Relaxed surfaces of SnGeO4 (P-421m)

Miller indices refer to the conventional cell with roughly a = 4.6 Å, c = 6.0 Å. A slab's termination, or an adsorbate's site, needn't be the most stable one. Unless it was free, the lattice is the bulk crystal's, which may come from another functional.

A (110) slab (6 Ge, 24 O and 6 Sn atoms), relaxed in r2SCAN:
36
Lattice="6.0839 0 0 0 6.4834 0 0 0 23.3648" pbc="T T F"
O 0.87 4.863 7.185
O 3.676 4.863 7.167
O 2.391 0.401 8.27
O 5.2 0.45 8.325
O 2.391 2.84 8.27
O 5.2 2.792 8.325
Ge 2.298 4.863 8.288
Sn 5.291 4.863 8.301
Sn 0.781 1.621 8.457
Ge 3.763 1.621 8.609
O 0.862 4.863 9.646
O 3.728 4.863 9.765
O 3.713 1.621 10.406
O 0.868 1.621 10.455
Ge 2.302 1.621 11.682
Sn 5.316 1.621 11.682
O 2.375 3.519 11.682
O 5.243 3.625 11.682
Sn 0.812 4.863 11.682
Ge 3.782 4.863 11.682
O 5.243 6.1 11.682
O 2.375 6.206 11.682
O 0.868 1.621 12.91
O 3.713 1.621 12.959
O 3.728 4.863 13.6
O 0.862 4.863 13.718
Ge 3.763 1.621 14.756
Sn 0.781 1.621 14.908
O 5.2 0.45 15.04
O 5.2 2.792 15.04
O 2.391 0.401 15.095
O 2.391 2.84 15.095
Ge 2.298 4.863 15.077
Sn 5.291 4.863 15.064
O 0.87 4.863 16.18
O 3.676 4.863 16.198

A (110) slab with H added as an adsorbate (6 Ge, 1 H, 24 O and 6 Sn atoms, net moment 0.3 μB), relaxed in r2SCAN with the first 22 atoms held:
37
Lattice="6.0839 0 0 0 6.4834 0 0 0 23.3648" pbc="T T F"
O 0.87 4.863 5.935
O 3.676 4.863 5.917
O 2.391 0.401 7.02
O 2.391 2.84 7.02
Ge 2.298 4.863 7.038
O 5.2 0.45 7.075
O 5.2 2.792 7.075
Sn 5.291 4.863 7.051
Sn 0.781 1.621 7.207
Ge 3.763 1.621 7.359
O 0.862 4.863 8.396
O 3.728 4.863 8.515
O 0.868 1.621 9.205
O 3.713 1.621 9.156
Ge 2.302 1.621 10.432
Sn 5.316 1.621 10.432
O 2.375 3.519 10.432
O 5.243 3.625 10.432
Sn 0.812 4.863 10.432
Ge 3.782 4.863 10.432
O 5.243 6.1 10.432
O 2.375 6.206 10.432
O 0.867 1.615 11.711
O 3.713 1.613 11.689
O 0.871 4.88 12.449
O 3.718 4.876 12.425
Ge 3.767 1.638 13.475
Ge 2.284 4.847 13.723
O 5.139 0.432 13.842
Sn 0.79 1.627 13.807
O 5.149 2.836 13.779
O 2.452 2.9 13.81
Sn 5.344 4.873 13.761
O 2.47 0.373 13.88
O 0.91 4.873 14.911
O 3.688 4.813 15.073
H 3.583 5.607 15.612

A (110) slab (6 Ge, 24 O and 6 Sn atoms), relaxed in HSE06+D4 with the first 22 atoms held:
36
Lattice="6.0839 0 0 0 6.4834 0 0 0 23.3648" pbc="T T F"
O 0.87 4.863 5.935
O 3.676 4.863 5.917
O 2.391 0.401 7.02
O 2.391 2.84 7.02
Ge 2.298 4.863 7.038
O 5.2 0.45 7.075
O 5.2 2.792 7.075
Sn 5.291 4.863 7.051
Sn 0.781 1.621 7.207
Ge 3.763 1.621 7.359
O 0.862 4.863 8.396
O 3.728 4.863 8.515
O 0.868 1.621 9.205
O 3.713 1.621 9.156
Ge 2.302 1.621 10.432
Sn 5.316 1.621 10.432
O 2.375 3.519 10.432
O 5.243 3.625 10.432
Sn 0.812 4.863 10.432
Ge 3.782 4.863 10.432
O 5.243 6.1 10.432
O 2.375 6.206 10.432
O 0.867 1.621 11.645
O 3.713 1.621 11.692
O 3.726 4.863 12.334
O 0.863 4.863 12.451
Ge 3.762 1.621 13.48
Sn 0.782 1.621 13.626
O 2.389 0.408 13.81
O 5.204 0.454 13.755
O 2.389 2.834 13.81
O 5.204 2.788 13.755
Ge 2.296 4.863 13.796
Sn 5.288 4.863 13.785
O 0.866 4.863 14.889
O 3.676 4.863 14.908

A (110) slab with H added as an adsorbate (6 Ge, 1 H, 24 O and 6 Sn atoms, net moment 1 μB), relaxed in HSE06+D4 with the first 22 atoms held:
37
Lattice="6.0839 0 0 0 6.4834 0 0 0 23.3648" pbc="T T F"
O 0.87 4.863 5.935
O 3.676 4.863 5.917
O 2.391 0.401 7.02
O 2.391 2.84 7.02
Ge 2.298 4.863 7.038
O 5.2 0.45 7.075
O 5.2 2.792 7.075
Sn 5.291 4.863 7.051
Sn 0.781 1.621 7.207
Ge 3.763 1.621 7.359
O 0.862 4.863 8.396
O 3.728 4.863 8.515
O 0.868 1.621 9.205
O 3.713 1.621 9.156
Ge 2.302 1.621 10.432
Sn 5.316 1.621 10.432
O 2.375 3.519 10.432
O 5.243 3.625 10.432
Sn 0.812 4.863 10.432
Ge 3.782 4.863 10.432
O 5.243 6.1 10.432
O 2.375 6.206 10.432
O 3.71 1.613 11.646
O 0.867 1.616 11.699
O 0.873 4.879 12.417
O 3.717 4.878 12.383
Ge 3.766 1.638 13.42
O 5.135 0.426 13.735
O 5.139 2.843 13.683
O 2.462 2.907 13.726
Ge 2.287 4.847 13.668
Sn 5.345 4.873 13.706
O 2.481 0.37 13.801
Sn 0.791 1.632 13.856
O 0.91 4.875 14.847
O 3.692 4.823 15
H 3.587 5.604 15.55
